Relaxed crystal structures

NaSrTaSiO6 (F-43m), relaxed in HSE06:
{"group": "F-43m", "cell": {"a": 7.537}, "sites": [["Ta", "4a", 0, 0, 0], ["Si", "4b", 0.5, 0.5, 0.5], ["Na", "4c", 0.25, 0.25, 0.25], ["Sr", "4d", 0.75, 0.75, 0.75], ["O", "24f", 0.2617, 0, 0]]}

Zn2InTaO6 (R3), relaxed in HSE06:
{"group": "R3", "cell": {"a": 5.28, "c": 14.167}, "sites": [["Ta", "3a", 0, 0, 0], ["In", "3a", 0, 0, 0.499], ["Zn", "3a", 0, 0, 0.2685], ["Zn", "3a", 0, 0, 0.7858], ["O", "9b", 0.0224, 0.3295, 0.0668], ["O", "9b", 0.6277, 0.9565, 0.5703]]}

LaAgAlTaO6 (F-43m), relaxed in HSE06:
{"group": "F-43m", "cell": {"a": 7.731}, "sites": [["Ta", "4a", 0, 0, 0], ["Al", "4b", 0.5, 0.5, 0.5], ["Ag", "4c", 0.25, 0.25, 0.25], ["La", "4d", 0.75, 0.75, 0.75], ["O", "24f", 0.2547, 0, 0]]}

Mg2Zn2Ta2O9 (P-3c1), relaxed in HSE06:
{"group": "P-3c1", "cell": {"a": 5.17, "c": 14.133}, "sites": [["Ta", "4c", 0, 0, 0.3599], ["Mg", "4d", "1/3", "2/3", 0.0119], ["Zn", "4d", "1/3", "2/3", 0.2997], ["O", "6f", 0.2841, 0, 0.25], ["O", "12g", 0.3401, 0.3184, 0.0834]]}

Cd2Zn2Ta2O9 (P-3c1), relaxed in r2SCAN:
{"group": "P-3c1", "cell": {"a": 5.316, "c": 14.755}, "sites": [["Ta", "4c", 0, 0, 0.353], ["Cd", "4d", "1/3", "2/3", 0.0216], ["Zn", "4d", "1/3", "2/3", 0.3013], ["O", "6f", 0.2856, 0, 0.25], ["O", "12g", 0.3386, 0.2964, 0.0917]]}

Ba3ZnTa2O9 (P-3m1), relaxed in HSE06:
{"group": "P-3m1", "cell": {"a": 5.781, "c": 7.111}, "sites": [["Ba", "1a", 0, 0, 0], ["Ba", "2d", "1/3", "2/3", 0.6615], ["Zn", "1b", 0, 0, 0.5], ["Ta", "2d", "1/3", "2/3", 0.1751], ["O", "3e", 0.5, 0, 0], ["O", "6i", 0.1728, 0.8272, 0.3227]]}
